Relaxed structures from a DFT study of Ga on Si's site at the single Shockley stacking fault (4,2) on (0001) in SiC (P63mc)

They can include metastable forms and reference structures, such as a clean host or a free molecule. Learned potentials proposed many of the starting structures, and made any amorphous part.

A guest at one site (C144GaSi143, charge -1), relaxed in r2SCAN:
288
Lattice="9.2357 -5.3322 0 0 10.6644 0 -1.5393 -0.8887 30.214" pbc="T T T"
Si 4.618 -2.667 0
Si 7.697 -2.667 0
Si 0.001 -0.001 0
Si 3.079 -0.001 0
Si 6.157 0 0
Si 1.54 2.665 0
Si 4.619 2.666 0
Si 7.697 2.666 0
Si 0 5.331 0
Si 3.079 5.331 0
Si 6.158 5.332 0
Si 1.54 7.997 0
C 4.618 -2.667 1.897
C 7.697 -2.667 1.896
C 0.001 -0.001 1.896
C 3.079 -0.001 1.896
C 6.157 0 1.897
C 1.54 2.665 1.896
C 4.618 2.666 1.896
C 7.697 2.666 1.897
C 0 5.331 1.897
C 3.079 5.331 1.897
C 6.158 5.332 1.897
C 1.54 7.998 1.896
Si 6.158 -3.555 2.519
Si 1.54 -0.889 2.519
Si 4.618 -0.889 2.519
Si 7.697 -0.889 2.519
Si 0 1.777 2.519
Si 3.079 1.777 2.519
Si 6.158 1.777 2.519
Si 1.54 4.443 2.519
Si 4.618 4.443 2.519
Si 7.697 4.443 2.519
Si 0.001 7.109 2.519
Si 3.079 7.109 2.519
C 6.158 -3.555 4.408
C 1.54 -0.889 4.408
C 4.618 -0.889 4.408
C 7.697 -0.889 4.408
C 0 1.777 4.408
C 3.079 1.777 4.408
C 6.158 1.777 4.408
C 1.54 4.443 4.408
C 4.618 4.443 4.408
C 7.697 4.443 4.408
C 0 7.109 4.408
C 3.079 7.109 4.408
Si 7.697 -4.444 5.035
Si 3.079 -1.778 5.035
Si 6.158 -1.778 5.035
Si 1.54 0.888 5.035
Si 4.618 0.888 5.035
Si 7.697 0.888 5.035
Si 0 3.554 5.035
Si 3.079 3.554 5.035
Si 6.158 3.554 5.035
Si 1.54 6.22 5.035
Si 4.618 6.22 5.035
Si 0.001 8.886 5.035
C 7.697 -4.444 6.921
C 3.079 -1.778 6.921
C 6.158 -1.778 6.921
C 1.54 0.888 6.921
C 4.618 0.888 6.921
C 7.697 0.888 6.921
C 0 3.554 6.921
C 3.079 3.554 6.921
C 6.158 3.554 6.921
C 1.54 6.22 6.921
C 4.618 6.22 6.921
C 0 8.886 6.921
Si 4.618 -2.667 7.555
Si 7.697 -2.667 7.555
Si 0 -0.001 7.555
Si 3.079 -0.001 7.555
Si 6.158 -0.001 7.555
Si 1.54 2.665 7.555
Si 4.618 2.666 7.555
Si 7.697 2.666 7.555
Si 0 5.332 7.555
Si 3.079 5.332 7.555
Si 6.158 5.332 7.555
Si 1.54 7.998 7.555
C 4.618 -2.667 9.445
C 7.697 -2.667 9.445
C 0 -0.001 9.445
C 3.079 -0.001 9.445
C 6.158 -0.001 9.445
C 1.54 2.665 9.445
C 4.618 2.666 9.445
C 7.697 2.666 9.445
C 0 5.332 9.445
C 3.079 5.332 9.445
C 6.158 5.332 9.445
C 1.54 7.998 9.445
Si 7.697 -4.444 10.075
Si 3.079 -1.778 10.075
Si 6.158 -1.778 10.074
Si 1.54 0.888 10.075
Si 4.618 0.888 10.074
Si 7.697 0.888 10.074
Si 0 3.554 10.075
Si 3.079 3.554 10.074
Si 6.158 3.554 10.075
Si 1.54 6.221 10.074
Si 4.618 6.22 10.074
Si 0 8.887 10.075
C 7.697 -4.444 11.958
C 3.079 -1.778 11.957
C 6.158 -1.778 11.956
C 1.54 0.888 11.958
C 4.618 0.888 11.956
C 7.697 0.889 11.956
C 0 3.554 11.957
C 3.078 3.554 11.956
C 6.158 3.554 11.957
C 1.54 6.221 11.956
C 4.619 6.22 11.956
C 0 8.887 11.958
Si 6.158 -3.555 12.59
Si 1.539 -0.889 12.592
Si 4.619 -0.89 12.589
Si 7.697 -0.888 12.589
Si 0 1.776 12.592
Si 3.079 1.777 12.59
Si 6.157 1.777 12.589
Si 1.539 4.444 12.589
Si 4.618 4.442 12.589
Si 7.697 4.443 12.592
Si 0 7.109 12.59
Si 3.08 7.109 12.589
C 6.158 -3.556 14.471
C 1.539 -0.889 14.473
C 4.62 -0.891 14.469
C 7.697 -0.887 14.469
C 0 1.776 14.473
C 3.079 1.777 14.471
C 6.156 1.776 14.469
C 1.539 4.445 14.469
C 4.617 4.442 14.469
C 7.697 4.443 14.473
C 0 7.109 14.471
C 3.081 7.108 14.469
Si 4.619 -2.667 15.106
Si 7.697 -2.664 15.104
Si 0 -0.001 15.117
Si 3.081 -0.002 15.104
Si 6.158 -0.001 15.104
Si 1.539 2.668 15.104
Si 4.617 2.665 15.106
Si 7.695 2.665 15.104
Si 0 5.333 15.106
Si 3.079 5.332 15.104
Si 6.156 5.33 15.104
Si 1.542 7.997 15.104
C 4.619 -2.667 16.988
C 7.696 -2.661 16.979
C 0.001 -0.001 16.998
C 3.085 -0.003 16.979
C 6.158 -0.001 16.985
C 1.541 2.672 16.979
C 4.617 2.665 16.988
C 7.692 2.662 16.979
C 0 5.333 16.988
C 3.079 5.332 16.985
C 6.152 5.329 16.979
C 1.545 7.994 16.979
Si 7.685 -4.437 17.63
Si 3.077 -1.777 17.623
Si 6.158 -1.777 17.626
Si 1.551 0.895 17.63
Si 4.62 0.887 17.626
Si 7.695 0.888 17.626
Si 0 3.552 17.623
Si 3.079 3.556 17.626
Si 6.159 3.555 17.623
Si 1.541 6.22 17.626
Si 4.617 6.219 17.626
Si 0 8.873 17.63
C 7.607 -4.392 19.479
C 3.075 -1.776 19.514
C 6.147 -1.765 19.517
C 1.63 0.94 19.479
C 4.635 0.891 19.517
C 7.691 0.872 19.517
C 0.001 3.549 19.514
C 3.09 3.568 19.517
C 6.162 3.557 19.514
C 1.546 6.204 19.517
C 4.601 6.223 19.517
C 0 8.783 19.479
Si 4.613 -2.664 20.135
Si 7.684 -2.671 20.13
Ga 0 -0.001 20.148
Si 3.082 0.013 20.13
Si 6.158 -0.001 20.139
Si 1.553 2.662 20.13
Si 4.624 2.669 20.135
Si 7.707 2.656 20.13
Si 0 5.325 20.135
Si 3.079 5.332 20.139
Si 6.154 5.345 20.13
Si 1.53 7.988 20.13
C 4.618 -2.666 22.03
C 7.697 -2.668 22.03
C 3.078 -0.001 22.03
C 6.158 -0.001 22.032
C 1.539 2.665 22.03
C 4.619 2.666 22.03
C 7.697 2.666 22.03
C 0.001 5.331 22.03
C 3.079 5.332 22.032
C 6.159 5.331 22.03
C 1.539 7.999 22.03
C 0.001 -0.001 22.147
Si 6.16 -3.557 22.655
Si 1.533 -0.885 22.671
Si 4.615 -0.888 22.655
Si 7.697 -0.893 22.655
Si 0.001 1.769 22.671
Si 3.077 1.775 22.655
Si 6.161 1.779 22.655
Si 1.54 4.439 22.655
Si 4.621 4.445 22.655
Si 7.704 4.447 22.671
Si 0 7.112 22.655
Si 3.076 7.111 22.655
C 6.159 -3.556 24.559
C 1.55 -0.895 24.575
C 4.62 -0.89 24.557
C 7.697 -0.888 24.557
C 0.001 1.789 24.575
C 3.078 1.776 24.559
C 6.156 1.776 24.557
C 1.54 4.444 24.557
C 4.617 4.442 24.557
C 7.686 4.437 24.575
C 0 7.11 24.559
C 3.08 7.108 24.557
Si 4.619 -2.667 25.175
Si 7.697 -2.664 25.181
Si 0.001 -0.001 25.173
Si 3.081 -0.002 25.181
Si 6.158 -0.001 25.175
Si 1.539 2.668 25.181
Si 4.617 2.665 25.175
Si 7.695 2.665 25.181
Si 0 5.333 25.175
Si 3.079 5.332 25.175
Si 6.156 5.33 25.181
Si 1.542 7.997 25.181
C 4.618 -2.666 27.071
C 7.695 -2.665 27.075
C 0.001 -0.001 27.072
C 3.081 0.001 27.075
C 6.158 -0.001 27.071
C 1.542 2.667 27.075
C 4.619 2.666 27.071
C 7.697 2.663 27.075
C 0.001 5.331 27.071
C 3.079 5.332 27.071
C 6.155 5.333 27.075
C 1.54 7.995 27.075
Si 7.697 -4.444 27.693
Si 3.079 -1.778 27.694
Si 6.156 -1.778 27.694
Si 1.54 0.888 27.693
Si 4.619 0.889 27.694
Si 7.697 0.887 27.694
Si 0 3.554 27.694
Si 3.08 3.555 27.694
Si 6.158 3.554 27.694
Si 1.54 6.219 27.694
Si 4.617 6.221 27.694
Si 0 8.886 27.693
C 7.697 -4.444 29.587
C 3.079 -1.778 29.587
C 6.157 -1.778 29.587
C 1.54 0.888 29.587
C 4.619 0.889 29.587
C 7.697 0.887 29.587
C 0 3.554 29.587
C 3.08 3.555 29.587
C 6.158 3.554 29.587
C 1.54 6.219 29.587
C 4.618 6.221 29.587
C 0 8.886 29.587

A guest at one site (C144GaSi143, charge -1), relaxed in r2SCAN:
288
Lattice="9.2357 -5.3322 0 0 10.6644 0 -1.5393 -0.8887 30.214" pbc="T T T"
Si 4.619 -2.667 0.003
Si 7.695 -2.667 0.003
Si 0.002 0.001 0
Si 3.078 -0.013 0.007
Si 6.155 0.001 0
Si 1.528 2.672 0.007
Si 4.629 2.672 0.007
Si 7.697 2.665 0.003
Si 0 5.334 0.003
Si 3.078 5.33 0
Si 6.157 5.334 0.003
Si 1.538 7.998 0.003
C 4.624 -2.683 1.894
C 7.679 -2.664 1.894
C 3.078 -0.104 1.856
C 0.004 0.002 1.891
C 6.153 0.002 1.891
C 1.449 2.718 1.856
C 4.707 2.718 1.856
C 7.713 2.669 1.894
C -0.011 5.346 1.894
C 3.078 5.327 1.891
C 6.168 5.346 1.894
C 1.533 7.982 1.894
Si 6.157 -3.555 2.517
Si 1.549 -0.898 2.508
Si 4.608 -0.898 2.508
Si 7.691 -0.886 2.513
Si -0.003 1.79 2.508
Ga 3.078 1.777 2.527
Si 6.16 1.79 2.508
Si 1.526 4.439 2.508
Si 4.631 4.439 2.508
Si 7.702 4.446 2.513
Si 0 7.109 2.517
Si 3.078 7.103 2.513
C 6.157 -3.555 4.411
C 1.539 -0.888 4.408
C 4.617 -0.888 4.408
C 7.696 -0.888 4.408
C 0.001 1.777 4.408
C 6.156 1.777 4.408
C 1.54 4.443 4.408
C 4.617 4.443 4.408
C 7.697 4.444 4.408
C 0 7.109 4.411
C 3.078 7.109 4.408
C 3.078 1.777 4.525
Si 7.699 -4.442 5.029
Si 3.078 -1.775 5.027
Si 6.154 -1.775 5.029
Si 1.547 0.893 5.045
Si 4.61 0.893 5.045
Si 7.693 0.89 5.029
Si 3.078 3.546 5.045
Si 0.002 3.553 5.027
Si 6.154 3.553 5.027
Si 1.54 6.217 5.029
Si 4.617 6.217 5.029
Si 0.002 8.889 5.029
C 7.695 -4.445 6.926
C 3.078 -1.777 6.925
C 6.158 -1.778 6.926
C 1.529 0.883 6.944
C 4.628 0.883 6.944
C 7.697 0.887 6.926
C 0 3.554 6.925
C 3.078 3.567 6.944
C 6.156 3.554 6.925
C 1.54 6.222 6.926
C 4.617 6.222 6.926
C -0.002 8.887 6.926
Si 4.618 -2.665 7.55
Si 7.697 -2.667 7.55
Si 7.695 2.665 7.55
Si 0.001 5.332 7.55
Si 6.156 5.332 7.55
Si 1.539 7.999 7.55
Si -0.003 -0.002 7.558
Si 3.078 0.001 7.554
Si 6.16 -0.002 7.558
Si 1.54 2.665 7.554
Si 4.617 2.665 7.554
Si 3.078 5.336 7.558
C 4.618 -2.665 9.451
C 7.697 -2.667 9.451
C -0.004 -0.002 9.457
C 3.078 -0.001 9.455
C 6.161 -0.002 9.457
C 1.539 2.666 9.455
C 4.618 2.666 9.455
C 7.696 2.665 9.451
C 0.001 5.332 9.451
C 3.078 5.336 9.457
C 6.156 5.332 9.451
C 1.538 7.999 9.451
Si 7.695 -4.444 10.072
Si 3.078 -1.777 10.071
Si 6.158 -1.778 10.072
Si 1.538 0.888 10.071
Si 4.619 0.888 10.071
Si 7.698 0.888 10.072
Si 0 3.555 10.071
Si 3.078 3.556 10.071
Si 6.157 3.555 10.071
Si 1.539 6.222 10.072
Si 4.618 6.222 10.072
Si -0.001 8.886 10.072
C 7.695 -4.443 11.965
C 3.078 -1.778 11.964
C 6.157 -1.778 11.965
C 1.539 0.888 11.965
C 4.618 0.888 11.965
C 7.697 0.889 11.965
C -0.001 3.555 11.964
C 3.078 3.555 11.965
C 6.157 3.555 11.964
C 1.539 6.221 11.965
C 4.618 6.221 11.965
C 0 8.886 11.965
Si 6.157 -3.555 12.589
Si 1.539 -0.889 12.587
Si 4.618 -0.889 12.587
Si 7.696 -0.889 12.588
Si 0 1.777 12.587
Si 3.078 1.777 12.587
Si 6.157 1.777 12.587
Si 1.539 4.444 12.587
Si 4.618 4.444 12.587
Si 7.696 4.443 12.588
Si 0 7.109 12.589
Si 3.078 7.109 12.588
C 6.157 -3.555 14.48
C 1.539 -0.889 14.479
C 4.618 -0.889 14.479
C 7.696 -0.889 14.479
C 0 1.777 14.479
C 3.079 1.777 14.479
C 6.157 1.777 14.479
C 1.539 4.443 14.479
C 4.618 4.443 14.479
C 7.696 4.443 14.479
C 0 7.109 14.48
C 3.079 7.109 14.479
Si 4.618 -2.666 15.104
Si 7.696 -2.666 15.104
Si 0 0 15.103
Si 3.079 0 15.103
Si 6.157 0 15.103
Si 1.539 2.666 15.103
Si 4.618 2.666 15.103
Si 7.696 2.666 15.104
Si 0 5.332 15.104
Si 3.079 5.332 15.103
Si 6.157 5.332 15.104
Si 1.539 7.998 15.104
C 4.618 -2.666 16.992
C 7.697 -2.666 16.992
C 0 0 16.992
C 3.079 0 16.992
C 6.157 0 16.992
C 1.539 2.666 16.992
C 4.618 2.666 16.992
C 7.696 2.666 16.992
C 0 5.332 16.992
C 3.079 5.332 16.992
C 6.157 5.332 16.992
C 1.539 7.998 16.992
Si 7.696 -4.444 17.624
Si 3.079 -1.778 17.624
Si 6.157 -1.778 17.624
Si 1.539 0.888 17.623
Si 4.618 0.888 17.623
Si 7.696 0.888 17.624
Si 0 3.555 17.624
Si 3.079 3.555 17.623
Si 6.157 3.554 17.624
Si 1.539 6.221 17.624
Si 4.618 6.221 17.624
Si 0 8.887 17.624
C 7.697 -4.444 19.516
C 3.079 -1.778 19.516
C 6.157 -1.778 19.516
C 1.539 0.888 19.516
C 4.618 0.888 19.516
C 7.696 0.888 19.516
C 0 3.554 19.516
C 3.079 3.554 19.516
C 6.157 3.554 19.516
C 1.539 6.221 19.516
C 4.618 6.221 19.516
C 0 8.887 19.516
Si 4.618 -2.666 20.142
Si 7.697 -2.666 20.142
Si 0 0 20.143
Si 3.079 0 20.143
Si 6.157 0 20.142
Si 1.539 2.666 20.143
Si 4.618 2.666 20.142
Si 7.696 2.666 20.142
Si 0 5.332 20.142
Si 3.079 5.332 20.142
Si 6.157 5.332 20.142
Si 1.539 7.998 20.142
C 4.618 -2.666 22.026
C 7.697 -2.667 22.026
C 0 0 22.026
C 3.079 0 22.026
C 6.157 -0.001 22.026
C 1.539 2.666 22.026
C 4.618 2.666 22.026
C 7.696 2.666 22.026
C 0 5.332 22.026
C 3.079 5.332 22.026
C 6.157 5.332 22.026
C 1.539 7.998 22.026
Si 6.157 -3.555 22.662
Si 1.539 -0.889 22.663
Si 4.618 -0.889 22.663
Si 7.697 -0.889 22.662
Si 0 1.777 22.663
Si 3.079 1.777 22.663
Si 6.157 1.777 22.662
Si 1.539 4.443 22.663
Si 4.618 4.443 22.662
Si 7.697 4.443 22.663
Si 0 7.11 22.662
Si 3.079 7.11 22.662
C 6.158 -3.556 24.55
C 7.697 -0.889 24.55
C 6.157 1.777 24.55
C 4.617 4.443 24.55
C 0 7.11 24.55
C 3.079 7.11 24.55
C 1.539 -0.889 24.551
C 4.618 -0.889 24.551
C 0 1.777 24.551
C 3.078 1.777 24.551
C 1.539 4.443 24.551
C 7.697 4.443 24.551
Si 4.619 -2.667 25.181
Si 7.697 -2.667 25.182
Si 0.001 0 25.184
Si 3.078 0 25.184
Si 6.158 -0.001 25.181
Si 1.539 2.665 25.184
Si 4.618 2.666 25.182
Si 7.696 2.665 25.181
Si 0 5.333 25.181
Si 3.078 5.333 25.181
Si 6.156 5.331 25.181
Si 1.539 7.998 25.182
C 4.62 -2.667 27.061
C 7.697 -2.667 27.062
C 0 0 27.065
C 3.078 0 27.065
C 6.159 -0.002 27.061
C 1.539 2.665 27.065
C 4.618 2.666 27.062
C 7.694 2.665 27.061
C 0 5.334 27.061
C 3.078 5.334 27.061
C 6.156 5.331 27.061
C 1.539 7.998 27.062
Si 7.694 -4.445 27.696
Si 3.081 -1.779 27.696
Si 6.158 -1.778 27.697
Si 1.539 0.888 27.709
Si 4.62 0.887 27.696
Si 7.696 0.888 27.696
Si 0 3.557 27.696
Si 3.078 3.557 27.696
Si 6.156 3.554 27.697
Si 1.539 6.222 27.697
Si 4.618 6.221 27.696
Si -0.002 8.886 27.696
C 7.691 -4.446 29.57
C 3.083 -1.781 29.57
C 6.158 -1.778 29.579
C 1.539 0.888 29.59
C 4.623 0.886 29.57
C 7.696 0.888 29.576
C -0.001 3.561 29.57
C 3.079 3.561 29.57
C 6.156 3.554 29.579
C 1.539 6.222 29.579
C 4.618 6.221 29.576
C -0.005 8.883 29.57

A guest at one site (C144GaSi143, charge -1), relaxed in r2SCAN:
288
Lattice="9.2357 -5.3322 0 0 10.6644 0 -1.5393 -0.8887 30.214" pbc="T T T"
Ga 0.001 0.001 0.002
C 4.62 -2.666 1.894
C 7.699 -2.665 1.894
C 3.078 -0.002 1.894
C 6.157 0.001 1.896
C 1.537 2.667 1.894
C 4.617 2.666 1.895
C 7.695 2.669 1.894
C 0 5.334 1.895
C 3.079 5.333 1.896
C 6.158 5.33 1.894
C 1.541 8.001 1.894
C 0 0.001 2.006
Si 6.162 -3.557 2.509
Si 1.532 -0.883 2.529
Si 4.616 -0.888 2.513
Si 7.698 -0.89 2.513
Si 0 1.769 2.529
Si 3.075 1.776 2.509
Si 6.159 1.78 2.513
Si 1.539 4.442 2.513
Si 4.621 4.444 2.513
Si 7.705 4.449 2.529
Si 0 7.115 2.509
Si 3.077 7.112 2.513
C 6.159 -3.555 4.408
C 1.549 -0.894 4.428
C 4.619 -0.889 4.41
C 7.697 -0.886 4.41
C 0 1.79 4.428
C 3.077 1.777 4.408
C 6.155 1.778 4.41
C 1.539 4.446 4.41
C 4.617 4.443 4.41
C 7.687 4.439 4.428
C 0 7.112 4.408
C 3.081 7.11 4.41
Si 7.698 -4.443 5.034
Si 3.082 -1.778 5.038
Si 6.159 -1.777 5.029
Si 1.538 0.889 5.034
Si 4.617 0.889 5.029
Si 7.697 0.891 5.029
Si 0 3.559 5.038
Si 3.077 3.555 5.029
Si 6.154 3.554 5.038
Si 1.54 6.223 5.029
Si 4.62 6.221 5.029
Si 0 8.889 5.034
C 7.696 -4.442 6.93
C 3.083 -1.779 6.931
C 6.158 -1.777 6.925
C 1.54 0.89 6.93
C 4.617 0.889 6.925
C 7.696 0.89 6.925
C 0 3.56 6.932
C 3.078 3.555 6.925
C 6.153 3.553 6.932
C 1.54 6.223 6.925
C 4.619 6.221 6.925
C 0 8.887 6.93
Si 4.62 -2.667 7.554
Si 7.697 -2.665 7.553
Si 0 0.001 7.554
Si 3.079 0 7.553
Si 6.157 0.001 7.551
Si 1.539 2.668 7.553
Si 4.616 2.666 7.554
Si 7.696 2.667 7.553
Si 0 5.335 7.554
Si 3.079 5.333 7.551
Si 6.157 5.332 7.553
Si 1.54 7.999 7.553
C 4.619 -2.666 9.452
C 7.697 -2.665 9.452
C 0 0.001 9.452
C 3.079 0 9.452
C 6.157 0.001 9.45
C 1.539 2.667 9.452
C 4.617 2.666 9.452
C 7.696 2.667 9.452
C 0 5.334 9.452
C 3.079 5.333 9.45
C 6.157 5.333 9.452
C 1.54 7.999 9.452
Si 7.696 -4.443 10.072
Si 3.079 -1.777 10.072
Si 6.158 -1.777 10.072
Si 1.54 0.889 10.072
Si 4.618 0.889 10.072
Si 7.696 0.89 10.072
Si 0 3.556 10.072
Si 3.078 3.556 10.072
Si 6.157 3.555 10.072
Si 1.54 6.222 10.072
Si 4.618 6.221 10.072
Si 0 8.888 10.072
C 7.697 -4.443 11.963
C 3.079 -1.777 11.963
C 6.157 -1.777 11.963
C 1.54 0.889 11.963
C 4.618 0.889 11.963
C 7.696 0.889 11.963
C 0 3.556 11.963
C 3.079 3.556 11.963
C 6.157 3.555 11.963
C 1.54 6.221 11.963
C 4.618 6.221 11.963
C 0 8.887 11.963
Si 6.157 -3.554 12.588
Si 1.54 -0.888 12.588
Si 4.618 -0.888 12.588
Si 7.697 -0.888 12.588
Si 0 1.778 12.588
Si 3.079 1.778 12.588
Si 6.157 1.778 12.588
Si 1.539 4.444 12.588
Si 4.618 4.444 12.588
Si 7.697 4.444 12.588
Si 0 7.11 12.588
Si 3.079 7.11 12.588
C 6.157 -3.554 14.477
C 1.54 -0.888 14.477
C 4.618 -0.888 14.477
C 7.697 -0.888 14.477
C 0 1.778 14.477
C 3.079 1.778 14.477
C 6.157 1.778 14.477
C 1.54 4.444 14.478
C 4.618 4.444 14.477
C 7.697 4.444 14.477
C 0 7.11 14.477
C 3.079 7.11 14.477
Si 4.618 -2.666 15.104
Si 7.697 -2.666 15.104
Si 0 0 15.104
Si 3.079 0 15.104
Si 6.157 0 15.104
Si 1.54 2.666 15.104
Si 4.618 2.667 15.104
Si 7.697 2.667 15.104
Si 0 5.333 15.104
Si 3.079 5.333 15.104
Si 6.157 5.333 15.104
Si 1.54 7.999 15.104
C 4.618 -2.666 16.99
C 7.697 -2.666 16.99
C 0 0 16.99
C 3.079 0 16.99
C 6.158 0 16.99
C 1.54 2.666 16.99
C 4.618 2.666 16.99
C 7.697 2.666 16.99
C 0 5.333 16.99
C 3.079 5.333 16.99
C 6.158 5.333 16.99
C 1.54 7.999 16.99
Si 7.697 -4.443 17.624
Si 3.079 -1.777 17.624
Si 6.158 -1.777 17.624
Si 1.54 0.889 17.624
Si 4.618 0.889 17.624
Si 7.697 0.889 17.624
Si 0 3.555 17.624
Si 3.079 3.555 17.624
Si 6.158 3.555 17.624
Si 1.54 6.221 17.624
Si 4.618 6.221 17.624
Si 0 8.887 17.624
C 7.697 -4.443 19.514
C 3.079 -1.777 19.514
C 6.158 -1.777 19.514
C 1.54 0.889 19.514
C 4.618 0.889 19.514
C 7.697 0.889 19.514
C 0 3.555 19.514
C 3.079 3.555 19.514
C 6.158 3.555 19.514
C 1.54 6.221 19.514
C 4.619 6.221 19.514
C 0.001 8.887 19.514
Si 4.619 -2.666 20.143
Si 7.697 -2.666 20.143
Si 0 0 20.144
Si 3.079 0 20.143
Si 6.157 0 20.143
Si 1.54 2.667 20.143
Si 4.618 2.666 20.143
Si 7.697 2.667 20.144
Si 0.001 5.333 20.143
Si 3.079 5.332 20.143
Si 6.158 5.332 20.144
Si 1.54 7.998 20.143
C 4.619 -2.666 22.025
C 7.697 -2.665 22.025
C 0 0 22.025
C 3.079 -0.001 22.025
C 6.157 0.001 22.025
C 1.539 2.667 22.025
C 4.618 2.666 22.025
C 7.697 2.667 22.025
C 0.001 5.333 22.025
C 3.079 5.332 22.025
C 6.158 5.332 22.025
C 1.54 7.998 22.025
Si 6.158 -3.555 22.664
Si 1.54 -0.889 22.664
Si 4.618 -0.888 22.664
Si 7.697 -0.886 22.662
Si 0 1.777 22.664
Si 3.077 1.777 22.662
Si 6.158 1.778 22.664
Si 1.54 4.444 22.664
Si 4.619 4.444 22.664
Si 7.697 4.444 22.665
Si 0.001 7.11 22.664
Si 3.081 7.109 22.662
C 6.159 -3.555 24.55
C 1.539 -0.889 24.55
C 7.697 -0.884 24.547
C 0 1.778 24.55
C 3.075 1.775 24.547
C 6.157 1.779 24.55
C 4.619 4.443 24.55
C 0.001 7.111 24.55
C 3.083 7.107 24.547
C 4.618 -0.888 24.552
C 1.54 4.444 24.552
C 7.697 4.444 24.552
Si 4.621 -2.667 25.183
Si 7.697 -2.66 25.179
Si 0 0 25.188
Si 3.077 -0.001 25.183
Si 6.158 0.003 25.183
Si 1.538 2.665 25.183
Si 4.613 2.663 25.179
Si 7.697 2.668 25.188
Si 0.001 5.335 25.183
Si 3.081 5.331 25.183
Si 6.159 5.332 25.188
Si 1.545 7.996 25.179
C 7.697 -2.654 27.05
C 4.608 2.66 27.05
C 1.55 7.993 27.05
C 4.622 -2.667 27.065
C -0.001 -0.001 27.067
C 3.076 -0.003 27.065
C 6.157 0.004 27.065
C 1.536 2.665 27.065
C 7.697 2.668 27.067
C 0.002 5.337 27.065
C 3.082 5.33 27.065
C 6.159 5.332 27.067
Si 7.697 -4.428 27.703
Si 3.082 -1.781 27.697
Si 6.16 -1.773 27.697
Si 1.534 0.886 27.7
Si 4.613 0.889 27.697
Si 7.697 0.895 27.7
Si 6.145 3.548 27.703
Si -0.002 3.559 27.697
Si 3.077 3.551 27.697
Si 1.545 6.221 27.697
Si 4.624 6.218 27.7
Si 0.013 8.88 27.703
C 7.697 -4.34 29.546
C 6.069 3.504 29.546
C 0.089 8.836 29.546
C 3.097 -1.782 29.582
C 6.153 -1.759 29.582
C 1.534 0.886 29.584
C 4.605 0.877 29.582
C 7.697 0.896 29.584
C 0.005 3.573 29.582
C 3.062 3.55 29.582
C 1.553 6.209 29.582
C 4.624 6.218 29.584
Si 3.086 -3.558 30.209
Si 6.17 -3.543 30.203
Si 1.543 -0.904 30.203
Si 4.618 -0.888 30.21
Si -0.012 1.789 30.203
Si 3.072 1.774 30.209
Si 6.142 1.783 30.203
Si 1.54 4.444 30.21
Si 4.615 4.428 30.203
Si -1.539 4.452 30.209
Si 0.016 7.115 30.203
